Relaxed point defects in Sn2GeSi (I-42d)

Each is one defect in a periodic cell, named by the atoms that it adds and removes. Nearby atoms may have rearranged, and its site needn't be the most stable one. Unless it was free, the lattice is the bulk crystal's, which may come from another functional.

One Ge vacancy (Ge11Si12Sn24, charge -4), relaxed in r2SCAN:
47
Lattice="3.0347 -9.1042 -6.0695 3.0347 9.1042 -6.0695 9.1042 -3.0347 6.0695" pbc="T T T"
Ge 5.99 -2.968 -9.198
Sn 7.595 -1.492 -7.653
Sn 4.572 -4.609 -7.622
Sn 4.544 1.497 -7.636
Ge 9.109 -3.034 -6.086
Si 6.065 -0.01 -6.11
Ge 3.037 3.043 -6.076
Si 5.993 -6.142 -6.04
Sn 4.283 -7.907 -4.899
Sn 13.904 -4.241 -4.852
Sn 7.527 -4.581 -4.587
Sn 10.69 -1.51 -4.555
Sn 7.548 1.514 -4.568
Sn 4.599 4.594 -4.553
Sn 4.563 -1.507 -4.549
Si 5.995 -9.035 -3.147
Ge 3.112 -6.151 -3.149
Si 12.199 -3.089 -3.114
Ge 9.103 -6.07 -3.042
Si 6.066 -3.045 -3.047
Ge 2.964 -0.073 -2.97
Ge 9.117 0.003 -3.034
Si 6.067 3.039 -3.04
Sn 7.567 -7.665 -1.543
Sn 4.512 -4.537 -1.537
Sn 10.645 -4.5 -1.529
Sn 7.579 -1.55 -1.503
Sn 4.518 1.559 -1.534
Sn 10.621 1.606 -1.508
Sn 7.629 4.506 -1.521
Sn 10.896 -10.832 -1.172
Sn 1.272 -1.293 -1.186
Si 9.154 -9.135 -0.059
Si 3.01 -2.984 -0.064
Ge 6.091 -6.054 -0.014
Ge 12.132 -6.106 -0.005
Si 9.112 -3.037 0.018
Ge 6.053 0.018 0.015
Si 9.172 3.11 0.065
Sn 7.669 1.522 1.528
Sn 10.546 -7.6 1.568
Sn 7.618 -4.548 1.585
Sn 4.504 -1.547 1.555
Sn 10.59 -1.503 1.568
Si 9.182 -5.989 3.112
Ge 6.151 -2.941 3.128
Si 9.029 -0.065 3.11

One Ge vacancy (Ge11Si12Sn24, charge +2), relaxed in r2SCAN:
47
Lattice="3.0347 -9.1042 -6.0695 3.0347 9.1042 -6.0695 9.1042 -3.0347 6.0695" pbc="T T T"
Ge 6.122 -3.037 -9.126
Si 9.089 -0.043 -9.114
Ge 6.019 3.023 -9.102
Sn 4.534 -4.567 -7.603
Sn 7.567 -1.482 -7.553
Sn 4.535 1.473 -7.561
Si 6.074 -6.065 -6.128
Ge 9.088 -3.055 -6.085
Si 6.039 -0.003 -6.051
Ge 9.106 3.021 -6.055
Si 12.127 -0.004 -6.001
Si 6.064 6.084 -6.044
Sn 13.616 -4.611 -4.555
Sn 7.551 1.496 -4.555
Sn 4.608 4.53 -4.553
Sn 4.641 -7.516 -4.522
Sn 7.538 -4.553 -4.533
Sn 4.551 -1.531 -4.525
Sn 10.621 -1.539 -4.545
Ge 9.108 -6.069 -3.055
Si 12.172 -3.017 -3.084
Si 6.093 3.03 -3.056
Si 6.059 -3.033 -3.038
Ge 2.992 0.016 -2.994
Ge 9.096 -0.014 -3.047
Si 12.137 3.069 -2.997
Sn 7.591 -7.624 -1.556
Sn 10.574 -10.521 -1.546
Sn 4.558 -4.523 -1.542
Sn 10.648 -4.535 -1.544
Sn 7.597 -1.563 -1.517
Sn 10.632 1.528 -1.546
Sn 4.576 1.557 -1.541
Sn 7.581 4.521 -1.531
Sn 1.466 -1.497 -1.429
Si 9.121 3.024 -0.076
Ge 12.136 -6.069 -0.006
Si 9.136 -3.035 -0.032
Ge 6.09 0.007 -0.034
Ge 12.137 0.01 -0.003
Sn 10.586 -7.553 1.537
Sn 7.649 -4.552 1.493
Sn 4.552 -1.491 1.497
Sn 10.595 -1.52 1.505
Sn 7.624 1.532 1.511
Ge 6.085 -3.047 3.028
Si 9.127 0.001 3.015

One Ge vacancy (Ge11Si12Sn24, charge -2), loosely relaxed in r2SCAN:
47
Lattice="3.0347 -9.1042 -6.0695 3.0347 9.1042 -6.0695 9.1042 -3.0347 6.0695" pbc="T T T"
Ge 6 -2.983 -9.13
Sn 4.586 -4.613 -7.575
Sn 7.597 -1.482 -7.615
Sn 4.542 1.486 -7.614
Ge 3.033 -3.059 -6.068
Ge 9.105 -3.04 -6.076
Si 6.06 -0.005 -6.09
Ge 3.046 3.061 -6.087
Si 6.004 -6.134 -5.996
Sn 4.308 -7.856 -4.815
Sn 13.894 -4.309 -4.76
Sn 7.53 -4.576 -4.561
Sn 7.537 1.513 -4.555
Sn 4.575 -1.525 -4.545
Sn 10.684 -1.538 -4.542
Sn 4.567 4.594 -4.525
Si 6.011 -9.033 -3.093
Ge 3.087 -6.122 -3.082
Si 12.199 -3.087 -3.087
Ge 9.113 -6.068 -3.03
Si 6.069 -3.037 -3.027
Ge 3.014 0.017 -3.014
Ge 9.116 0.001 -3.039
Si 6.072 3.05 -3.036
Si 12.11 3.055 -3.019
Sn 7.616 -7.678 -1.537
Sn 4.478 -4.482 -1.537
Sn 10.651 -4.514 -1.524
Sn 7.589 -1.551 -1.503
Sn 1.279 -1.324 -1.465
Sn 4.535 1.588 -1.498
Sn 10.584 1.583 -1.49
Sn 7.616 4.492 -1.493
Sn 10.92 -10.844 -1.418
Si 9.217 -9.21 -0.009
Ge 6.062 -6.079 -0.02
Si 9.116 -3.043 0.002
Si 2.928 -2.916 -0.003
Ge 6.071 0.015 0.007
Si 9.169 3.105 0.086
Sn 7.584 -4.557 1.513
Sn 10.601 -1.492 1.511
Sn 7.647 1.527 1.529
Sn 10.592 -7.604 1.554
Sn 4.505 -1.49 1.556
Ge 6.097 -3.015 3.074
Si 9.108 -0.021 3.054

One Ge vacancy (Ge11Si12Sn24, charge -3, atomic moments summing to 0.6 μB), loosely relaxed in r2SCAN:
47
Lattice="3.0347 -9.1042 -6.0695 3.0347 9.1042 -6.0695 9.1042 -3.0347 6.0695" pbc="T T T"
Ge 5.988 -2.966 -9.175
Sn 4.578 -4.609 -7.605
Sn 7.593 -1.488 -7.636
Sn 4.541 1.491 -7.627
Ge 9.106 -3.036 -6.082
Si 6.061 -0.008 -6.102
Si 5.998 -6.136 -6.023
Sn 4.309 -7.897 -4.864
Sn 13.896 -4.26 -4.824
Sn 7.53 -4.579 -4.575
Sn 7.539 1.514 -4.562
Sn 4.57 -1.518 -4.547
Sn 10.684 -1.521 -4.548
Sn 4.58 4.596 -4.539
Si 6.009 -9.038 -3.116
Ge 3.1 -6.145 -3.124
Si 12.196 -3.086 -3.104
Ge 9.11 -6.07 -3.036
Si 6.069 -3.043 -3.038
Ge 2.99 -0.029 -2.993
Ge 9.112 0.003 -3.037
Si 6.067 3.045 -3.039
Sn 7.595 -7.671 -1.536
Sn 4.495 -4.514 -1.541
Sn 10.646 -4.505 -1.527
Sn 7.582 -1.551 -1.502
Sn 4.526 1.574 -1.517
Sn 10.602 1.596 -1.501
Sn 7.62 4.499 -1.508
Sn 10.907 -10.856 -1.28
Sn 1.277 -1.294 -1.308
Si 9.187 -9.17 -0.029
Ge 6.078 -6.067 -0.015
Ge 12.136 -6.099 -0.005
Si 2.975 -2.955 -0.03
Si 9.113 -3.039 0.011
Ge 6.063 0.019 0.011
Ge 12.144 0.018 -0.012
Si 9.168 3.107 0.075
Sn 10.594 -1.497 1.542
Sn 7.661 1.523 1.531
Sn 10.572 -7.598 1.563
Sn 7.602 -4.552 1.553
Sn 4.51 -1.52 1.558
Si 9.133 -6.012 3.09
Ge 6.124 -2.979 3.102
Si 9.061 -0.052 3.089

One Ge vacancy (Ge11Si12Sn24, charge +1, atomic moments summing to 0.5 μB), loosely relaxed in r2SCAN:
47
Lattice="3.0347 -9.1042 -6.0695 3.0347 9.1042 -6.0695 9.1042 -3.0347 6.0695" pbc="T T T"
Ge 6.072 -3.025 -9.127
Si 9.072 -0.056 -9.114
Ge 5.994 3.011 -9.095
Sn 4.533 -4.577 -7.607
Sn 7.57 -1.52 -7.559
Sn 4.509 1.46 -7.557
Si 6.01 -6.114 -6.11
Ge 9.08 -3.078 -6.063
Si 6.05 -0.013 -6.064
Ge 9.093 3.016 -6.063
Ge 3.041 3.059 -6.063
Si 12.132 -0.042 -6.029
Si 6.043 6.107 -6.044
Sn 13.854 -4.382 -4.656
Sn 4.522 -7.623 -4.551
Sn 7.543 1.492 -4.551
Sn 7.507 -4.59 -4.529
Sn 10.636 -1.555 -4.527
Sn 4.555 -1.543 -4.546
Sn 4.604 4.552 -4.526
Ge 9.101 -6.085 -3.052
Si 12.183 -3.059 -3.086
Si 6.047 -3.043 -3.036
Ge 3.017 0.027 -3.026
Ge 9.105 -0.009 -3.037
Si 6.1 3.039 -3.038
Si 12.119 3.063 -3.009
Sn 7.581 -7.645 -1.559
Sn 10.672 -10.592 -1.52
Sn 4.526 -4.524 -1.544
Sn 10.637 -4.534 -1.548
Sn 7.589 -1.559 -1.515
Sn 1.46 -1.471 -1.477
Sn 4.567 1.565 -1.528
Sn 10.621 1.555 -1.513
Sn 7.608 4.515 -1.505
Ge 12.12 -6.082 -0.01
Si 9.126 -3.039 -0.028
Ge 6.106 0.033 -0.02
Si 9.199 3.112 -0.007
Sn 10.567 -7.572 1.528
Sn 7.623 -4.551 1.491
Sn 4.557 -1.484 1.504
Sn 10.589 -1.506 1.501
Sn 7.665 1.576 1.498
Ge 6.085 -3.034 3.041
Si 9.112 0.013 3.006

One Ge vacancy (Ge11Si12Sn24, charge -1, atomic moments summing to 0.5 μB), loosely relaxed in r2SCAN:
47
Lattice="3.0347 -9.1042 -6.0695 3.0347 9.1042 -6.0695 9.1042 -3.0347 6.0695" pbc="T T T"
Ge 6.036 -3.006 -9.095
Si 9.061 -0.001 -9.13
Ge 6.061 2.994 -9.121
Sn 4.56 -4.618 -7.581
Sn 7.597 -1.506 -7.569
Sn 4.527 1.487 -7.575
Si 12.211 -0.108 -6.081
Si 6.063 -0.004 -6.076
Ge 9.089 3.017 -6.094
Ge 3.052 3.079 -6.069
Si 5.952 -6.185 -6.023
Ge 9.085 -3.072 -6.046
Sn 4.308 -7.862 -4.67
Sn 13.93 -4.283 -4.644
Sn 4.572 -1.535 -4.558
Sn 7.487 -4.612 -4.549
Sn 10.669 -1.549 -4.528
Sn 7.54 1.512 -4.546
Sn 4.59 4.598 -4.518
Si 12.184 -3.07 -3.056
Ge 9.104 -6.08 -3.047
Si 6.055 -3.04 -3.032
Ge 3.037 0.035 -3.048
Ge 9.12 0.008 -3.034
Si 6.089 3.059 -3.028
Sn 10.853 -10.783 -1.489
Sn 7.606 -7.675 -1.55
Sn 4.485 -4.493 -1.543
Sn 10.629 -4.528 -1.529
Sn 7.591 -1.551 -1.517
Sn 1.351 -1.36 -1.525
Sn 4.541 1.587 -1.508
Sn 10.615 1.592 -1.499
Sn 7.623 4.518 -1.488
Ge 12.127 -6.095 -0.007
Si 9.116 -3.036 -0.011
Si 2.949 -2.925 -0.008
Ge 6.096 0.039 -0.013
Si 9.228 3.157 0.054
Sn 10.579 -7.608 1.527
Sn 7.588 -4.558 1.488
Sn 4.531 -1.479 1.524
Sn 10.598 -1.485 1.496
Sn 7.677 1.574 1.502
Si 9.082 -6.046 3.025
Ge 6.085 -3.023 3.039
Si 9.105 0 3.019

One Si vacancy (Ge12Si11Sn24, charge -4), relaxed in r2SCAN:
47
Lattice="3.0347 -9.1042 -6.0695 3.0347 9.1042 -6.0695 9.1042 -3.0347 6.0695" pbc="T T T"
Ge 6.075 -0.004 -12.114
Si 9.05 -0.06 -9.063
Ge 6.161 -2.952 -9.03
Ge 5.988 2.956 -9.021
Sn 4.55 -4.536 -7.578
Sn 7.347 -1.186 -7.301
Sn 4.815 1.196 -7.256
Ge 9.076 -2.953 -6.154
Si 6.074 -6.055 -6.078
Si 12.122 0.01 -6.059
Ge 3.088 2.988 -6.147
Si 6.07 6.034 -6.081
Ge 3.116 -2.959 -5.975
Ge 9.01 2.964 -6.022
Sn 7.225 1.212 -4.867
Sn 4.884 -1.217 -4.817
Sn 7.568 -4.5 -4.566
Sn 4.594 -7.564 -4.508
Sn 13.611 -4.561 -4.487
Sn 10.651 -1.545 -4.511
Sn 4.551 4.531 -4.524
Si 6.011 -2.976 -3.112
Ge 3.093 -0.064 -3.108
Ge 9.023 0.078 -3.148
Si 6.126 2.958 -3.132
Ge 9.097 -6.055 -3.031
Si 12.215 -2.964 -2.955
Si 12.132 3.024 -3.036
Sn 4.573 -4.533 -1.56
Sn 7.607 -1.569 -1.576
Sn 4.537 1.567 -1.561
Sn 10.616 -10.583 -1.501
Sn 7.549 -7.619 -1.521
Sn 10.669 -4.523 -1.506
Sn 1.531 -1.548 -1.523
Sn 10.592 1.516 -1.533
Sn 7.545 4.494 -1.536
Si 9.116 -3.032 -0.007
Ge 6.068 -0.012 -0.04
Si 9.112 3.05 -0.01
Sn 10.622 -7.595 1.532
Sn 7.608 -4.583 1.482
Sn 4.497 -1.513 1.518
Sn 10.619 -1.505 1.525
Sn 7.614 1.518 1.51
Ge 6.071 -3.048 3.023
Si 9.112 0.003 3.037

One Si vacancy (Ge12Si11Sn24, charge +2), relaxed in r2SCAN:
47
Lattice="3.0347 -9.1042 -6.0695 3.0347 9.1042 -6.0695 9.1042 -3.0347 6.0695" pbc="T T T"
Ge 6.056 -3.02 -9.084
Si 9.067 0.024 -9.065
Sn 4.563 -4.613 -7.603
Sn 4.539 1.527 -7.608
Sn 7.536 -1.446 -7.53
Si 6.075 -6.058 -6.068
Ge 9.098 -3.016 -6.04
Ge 3.023 3.018 -6.006
Sn 4.599 -7.584 -4.564
Sn 13.64 -4.561 -4.583
Sn 4.579 -1.54 -4.556
Sn 10.7 -1.492 -4.568
Sn 7.573 -4.569 -4.543
Sn 7.592 1.553 -4.534
Sn 4.59 4.569 -4.546
Ge 3.066 -6.062 -3.053
Si 6.115 -3.026 -3.063
Ge 3.056 0.031 -3.064
Ge 9.124 -6.071 -3.046
Si 12.163 -3.046 -3.043
Ge 9.095 -0.051 -3.038
Si 6.024 3.017 -3.036
Ge 9.089 6.072 -3.031
Sn 10.621 1.553 -1.553
Sn 10.634 -10.595 -1.514
Sn 7.608 -7.618 -1.528
Sn 4.545 -4.489 -1.537
Sn 10.62 -4.504 -1.533
Sn 1.534 -1.572 -1.533
Sn 7.566 -1.556 -1.48
Sn 4.542 1.552 -1.485
Sn 7.589 4.5 -1.545
Ge 6.064 -6.067 -0.051
Ge 12.155 -6.069 -0.07
Si 9.131 -9.096 -0.03
Si 9.086 -3.059 -0.014
Si 3.032 -3.036 -0.009
Ge 0.028 0.002 -0.022
Ge 6.034 -0.006 0.026
Si 9.096 3.014 0.011
Sn 10.591 -7.572 1.517
Sn 7.602 -4.549 1.541
Sn 10.546 -1.541 1.529
Sn 7.613 1.498 1.518
Sn 4.475 -1.534 1.552
Si 9.103 -6.07 3.016
Si 9.096 -0.008 3.026

One Si vacancy (Ge12Si11Sn24, charge -2), loosely relaxed in r2SCAN:
47
Lattice="3.0347 -9.1042 -6.0695 3.0347 9.1042 -6.0695 9.1042 -3.0347 6.0695" pbc="T T T"
Ge 6.078 -0.005 -12.127
Ge 6.057 -3.007 -9.089
Ge 6.059 2.998 -9.068
Sn 4.516 -4.546 -7.559
Sn 7.332 -1.192 -7.554
Sn 4.859 1.15 -7.509
Si 6.082 -6.032 -6.094
Ge 8.989 -2.901 -6.097
Ge 3.163 2.904 -6.091
Si 6.074 6.046 -6.064
Ge 3.112 -2.958 -5.956
Ge 9.028 2.978 -5.982
Sn 7.289 1.23 -4.811
Sn 4.845 -1.25 -4.732
Sn 4.604 -7.543 -4.566
Sn 13.585 -4.572 -4.562
Sn 7.527 -4.498 -4.532
Sn 10.642 -1.497 -4.515
Sn 4.602 4.523 -4.528
Si 6.002 -2.973 -3.06
Ge 3.079 -0.054 -3.063
Ge 9.04 0.062 -3.085
Si 6.124 2.966 -3.091
Si 6.053 -9.071 -3.03
Ge 9.101 -6.042 -3.029
Si 12.152 -3.045 -3.02
Si 12.148 3.024 -3.024
Sn 10.627 -10.579 -1.5
Sn 7.562 -7.584 -1.492
Sn 4.583 -4.534 -1.511
Sn 10.651 -4.538 -1.478
Sn 1.533 -1.561 -1.508
Sn 7.596 -1.563 -1.529
Sn 10.642 1.49 -1.531
Sn 4.542 1.565 -1.543
Sn 7.528 4.532 -1.546
Si 9.098 -9.092 0.003
Si 9.115 -3.034 0.006
Ge 6.058 -0.001 -0.016
Si 9.097 3.015 -0.016
Sn 10.606 -7.591 1.532
Sn 7.614 -4.576 1.51
Sn 4.504 -1.524 1.531
Sn 10.619 -1.531 1.54
Sn 7.602 1.516 1.524
Ge 6.077 -3.035 3.043
Si 9.114 0.007 3.033

One Si vacancy (Ge12Si11Sn24, charge -3, atomic moments summing to 0.6 μB), relaxed in r2SCAN:
47
Lattice="3.0347 -9.1042 -6.0695 3.0347 9.1042 -6.0695 9.1042 -3.0347 6.0695" pbc="T T T"
Ge 6.075 -0.004 -12.121
Ge 6.111 -2.98 -9.054
Si 9.069 -0.014 -9.083
Ge 6.017 2.971 -9.043
Sn 4.531 -4.54 -7.566
Sn 7.349 -1.191 -7.418
Sn 4.834 1.17 -7.371
Si 6.077 -6.044 -6.086
Ge 9.039 -2.937 -6.115
Si 12.127 0.012 -6.064
Ge 3.12 2.949 -6.111
Si 6.072 6.041 -6.077
Ge 3.111 -2.957 -5.964
Ge 9.018 2.971 -6.008
Sn 4.866 -1.227 -4.781
Sn 7.262 1.214 -4.84
Sn 4.598 -7.554 -4.537
Sn 13.6 -4.566 -4.522
Sn 7.544 -4.501 -4.545
Sn 10.651 -1.52 -4.51
Sn 4.579 4.531 -4.526
Si 6.003 -2.97 -3.089
Ge 3.084 -0.056 -3.09
Ge 9.035 0.067 -3.112
Si 6.125 2.96 -3.114
Ge 9.099 -6.049 -3.03
Si 12.187 -3.002 -2.987
Si 12.139 3.024 -3.032
Sn 7.6 -1.568 -1.553
Sn 4.539 1.566 -1.553
Sn 10.62 -10.58 -1.502
Sn 7.556 -7.602 -1.509
Sn 4.575 -4.535 -1.542
Sn 10.661 -4.53 -1.496
Sn 1.53 -1.553 -1.518
Sn 10.619 1.505 -1.529
Sn 7.539 4.514 -1.543
Si 9.115 -3.035 -0.004
Ge 6.064 -0.004 -0.029
Si 9.106 3.035 -0.013
Sn 10.615 -7.593 1.533
Sn 7.61 -4.58 1.493
Sn 4.5 -1.517 1.522
Sn 10.612 -1.517 1.533
Sn 7.608 1.519 1.516
Ge 6.075 -3.041 3.029
Si 9.111 0.008 3.036

One Si vacancy (Ge12Si11Sn24, charge +1, atomic moments summing to 0.6 μB), loosely relaxed in r2SCAN:
47
Lattice="3.0347 -9.1042 -6.0695 3.0347 9.1042 -6.0695 9.1042 -3.0347 6.0695" pbc="T T T"
Ge 6.028 -3.04 -9.144
Sn 4.562 -4.565 -7.571
Sn 7.498 -1.419 -7.635
Sn 4.647 1.417 -7.633
Ge 9.073 -2.966 -6.068
Ge 3.195 -2.876 -6.058
Ge 3.042 2.943 -6.059
Si 6.049 6.039 -6.083
Si 6.088 -6.015 -6.048
Ge 8.959 2.903 -6.043
Sn 4.6 -7.55 -4.575
Sn 13.609 -4.555 -4.612
Sn 10.7 -1.454 -4.58
Sn 4.901 -1.244 -4.568
Sn 4.573 4.52 -4.567
Sn 7.59 -4.523 -4.515
Sn 7.317 1.282 -4.543
Ge 3.049 -6.038 -3.073
Si 12.139 -3.032 -3.073
Si 12.127 3.015 -3.055
Si 6.056 -9.063 -3.04
Ge 9.13 -6.053 -3.012
Si 6.103 -3.014 -3.021
Ge 9.074 -0.057 -3.032
Ge 3.077 -0.002 -3.045
Si 6.005 3.002 -3.021
Ge 9.079 6.066 -3.03
Sn 10.624 1.517 -1.553
Sn 7.558 4.504 -1.552
Sn 10.633 -10.584 -1.525
Sn 7.577 -7.602 -1.509
Sn 4.551 -4.525 -1.517
Sn 10.656 -4.487 -1.5
Sn 1.526 -1.581 -1.54
Sn 4.516 1.565 -1.464
Sn 7.599 -1.586 -1.448
Si 9.157 -9.049 -0.036
Si 9.073 -3.1 0.04
Ge 0.029 0.009 -0.029
Ge 6.039 -0.01 0.023
Si 9.079 3.002 -0.009
Sn 10.654 -7.494 1.483
Sn 7.539 -4.621 1.539
Sn 4.474 -1.551 1.527
Sn 7.607 1.5 1.531
Sn 10.567 -1.559 1.556
Si 9.114 0.009 3.04

One Si vacancy (Ge12Si11Sn24, charge -1, atomic moments summing to 0.6 μB), relaxed in r2SCAN:
47
Lattice="3.0347 -9.1042 -6.0695 3.0347 9.1042 -6.0695 9.1042 -3.0347 6.0695" pbc="T T T"
Ge 6.048 -3.026 -9.132
Sn 4.543 -4.546 -7.568
Sn 7.344 -1.243 -7.62
Sn 4.837 1.219 -7.604
Si 6.085 -6.014 -6.069
Ge 8.995 -2.896 -6.101
Ge 3.14 2.885 -6.104
Si 6.06 6.041 -6.071
Ge 3.164 -2.904 -6.004
Ge 8.979 2.921 -6.002
Sn 4.603 -7.542 -4.576
Sn 13.586 -4.572 -4.59
Sn 10.669 -1.477 -4.552
Sn 4.89 -1.261 -4.599
Sn 7.269 1.239 -4.641
Sn 4.586 4.51 -4.554
Sn 7.559 -4.5 -4.52
Si 12.152 -3.038 -3.054
Ge 9.064 0.003 -3.058
Si 6.057 -9.065 -3.046
Ge 3.032 -6.065 -3.05
Ge 9.122 -6.041 -3.019
Si 6.055 -3.011 -3.007
Ge 3.075 -0.037 -3.042
Si 6.06 2.991 -3.041
Si 12.135 3.02 -3.041
Ge 9.092 6.07 -3.03
Sn 10.634 -10.581 -1.517
Sn 7.566 -7.59 -1.503
Sn 4.56 -4.545 -1.506
Sn 10.659 -4.502 -1.486
Sn 1.52 -1.572 -1.516
Sn 7.604 -1.573 -1.485
Sn 10.642 1.492 -1.538
Sn 4.52 1.566 -1.498
Sn 7.528 4.536 -1.54
Si 9.13 -9.067 -0.022
Si 9.094 -3.067 0.031
Ge 0.012 0 -0.002
Ge 6.055 -0.001 0.001
Si 9.087 3.009 -0.023
Sn 10.633 -7.532 1.5
Sn 7.566 -4.603 1.523
Sn 4.491 -1.531 1.524
Sn 10.608 -1.546 1.545
Sn 7.607 1.512 1.528
Si 9.123 0.01 3.033

One Sn vacancy (Ge12Si12Sn23, charge -4), loosely relaxed in r2SCAN:
47
Lattice="3.0347 -9.1042 -6.0695 3.0347 9.1042 -6.0695 9.1042 -3.0347 6.0695" pbc="T T T"
Ge 5.943 -3.025 -9.211
Sn 7.552 -1.505 -7.714
Sn 4.528 1.453 -7.689
Sn 4.539 -4.68 -7.617
Ge 9.061 -3.062 -6.138
Si 6.03 -0.047 -6.142
Si 5.907 -6.247 -5.994
Sn 13.883 -4.276 -4.869
Ge 4.334 -7.862 -4.846
Sn 7.48 -4.623 -4.626
Sn 10.649 -1.551 -4.592
Sn 4.53 -1.547 -4.58
Sn 7.503 1.48 -4.589
Sn 4.565 4.56 -4.58
Si 5.911 -9.006 -3.242
Ge 3.126 -6.234 -3.234
Ge 9.067 -6.101 -3.076
Si 6.036 -3.079 -3.077
Si 12.162 -3.128 -3.149
Ge 9.083 -0.035 -3.066
Si 6.015 2.999 -3.053
Ge 2.934 -0.117 -2.996
Sn 7.506 -7.69 -1.588
Sn 4.476 -4.58 -1.584
Sn 10.609 -4.536 -1.561
Sn 7.591 4.471 -1.554
Sn 7.552 -1.589 -1.53
Sn 4.466 1.512 -1.536
Sn 10.589 1.57 -1.537
Sn 10.871 -10.866 -1.182
Sn 1.237 -1.309 -1.195
Si 9.102 -9.169 -0.106
Si 2.974 -3.021 -0.1
Ge 12.125 -0.029 -0.051
Ge 6.048 -6.079 -0.034
Ge 12.099 -6.143 -0.042
Si 9.083 -3.075 -0.008
Ge 6.035 -0.015 -0.012
Si 9.145 3.084 0.034
Sn 10.524 -7.65 1.525
Sn 4.46 -1.56 1.516
Sn 10.571 -1.542 1.534
Sn 7.647 1.494 1.506
Sn 7.587 -4.579 1.567
Si 9.164 -6.027 3.096
Ge 6.112 -2.959 3.111
Si 9.005 -0.108 3.08

One Sn vacancy (Ge12Si12Sn23, charge -2), loosely relaxed in r2SCAN:
47
Lattice="3.0347 -9.1042 -6.0695 3.0347 9.1042 -6.0695 9.1042 -3.0347 6.0695" pbc="T T T"
Ge 5.964 -3.06 -9.123
Sn 7.558 -1.496 -7.664
Sn 4.538 1.447 -7.669
Sn 4.548 -4.685 -7.554
Ge 9.058 -3.065 -6.118
Si 12.215 -0.143 -6.123
Si 6.02 -0.045 -6.114
Ge 9.05 2.988 -6.116
Si 5.915 6.155 -6.104
Si 5.925 -6.233 -5.939
Sn 13.899 -4.38 -4.768
Ge 4.381 -7.804 -4.741
Sn 7.478 -4.606 -4.59
Sn 4.53 -1.559 -4.562
Sn 10.658 -1.586 -4.579
Sn 7.496 1.469 -4.572
Sn 4.537 4.552 -4.544
Si 5.925 -9 -3.174
Ge 3.122 -6.21 -3.168
Ge 9.076 -6.091 -3.061
Si 12.184 -3.129 -3.129
Ge 9.09 -0.044 -3.071
Si 12.08 3.013 -3.052
Si 6.028 -3.068 -3.046
Ge 2.966 -0.015 -3.025
Si 6.026 3.004 -3.045
Ge 9.069 6.059 -3.049
Sn 7.565 -7.71 -1.583
Sn 4.431 -4.526 -1.574
Sn 10.624 -4.547 -1.558
Sn 10.869 -10.861 -1.511
Sn 7.56 -1.586 -1.531
Sn 1.207 -1.346 -1.477
Sn 4.48 1.547 -1.493
Sn 10.554 1.543 -1.522
Sn 7.576 4.462 -1.521
Ge 12.143 -0.012 -0.068
Ge 12.099 -6.13 -0.023
Si 9.089 -3.078 -0.03
Ge 6.05 -0.014 -0.019
Si 9.145 3.079 0.048
Sn 10.574 -7.662 1.522
Sn 7.551 -4.593 1.478
Sn 4.443 -1.492 1.512
Sn 10.585 -1.522 1.468
Sn 7.618 1.513 1.498
Si 9.09 -0.039 3.006

One Sn vacancy (Ge12Si12Sn23, charge -3, atomic moments summing to 0.5 μB), loosely relaxed in r2SCAN:
47
Lattice="3.0347 -9.1042 -6.0695 3.0347 9.1042 -6.0695 9.1042 -3.0347 6.0695" pbc="T T T"
Ge 5.951 -3.033 -9.178
Sn 7.553 -1.501 -7.689
Sn 4.53 1.451 -7.681
Sn 4.543 -4.68 -7.594
Ge 9.061 -3.063 -6.13
Si 6.022 -0.045 -6.13
Ge 9.069 3.005 -6.109
Si 5.913 -6.235 -5.969
Ge 4.355 -7.837 -4.799
Sn 13.893 -4.313 -4.837
Sn 7.48 -4.614 -4.611
Sn 4.53 -1.554 -4.573
Sn 10.651 -1.567 -4.583
Sn 7.496 1.475 -4.582
Sn 4.547 4.553 -4.561
Si 5.916 -9.003 -3.206
Ge 3.123 -6.224 -3.204
Ge 9.071 -6.094 -3.07
Si 6.033 -3.074 -3.063
Si 12.173 -3.13 -3.143
Ge 9.084 -0.037 -3.069
Ge 2.952 -0.068 -3.012
Si 6.019 3.001 -3.048
Si 12.137 3.044 -3.012
Sn 7.541 -7.701 -1.584
Sn 4.456 -4.555 -1.581
Sn 10.616 -4.539 -1.561
Sn 7.554 -1.587 -1.53
Sn 4.47 1.53 -1.513
Sn 10.567 1.557 -1.528
Sn 7.585 4.467 -1.541
Sn 10.885 -10.88 -1.32
Sn 1.228 -1.338 -1.333
Si 9.141 -9.207 -0.073
Si 2.937 -2.995 -0.057
Ge 12.13 -0.02 -0.059
Ge 12.1 -6.135 -0.036
Si 9.085 -3.075 -0.019
Ge 6.041 -0.013 -0.015
Si 9.143 3.084 0.042
Sn 10.552 -7.653 1.523
Sn 7.568 -4.584 1.522
Sn 4.456 -1.524 1.521
Sn 10.575 -1.532 1.504
Sn 7.634 1.503 1.504
Si 9.04 -0.081 3.048
Ge 6.081 -2.998 3.071
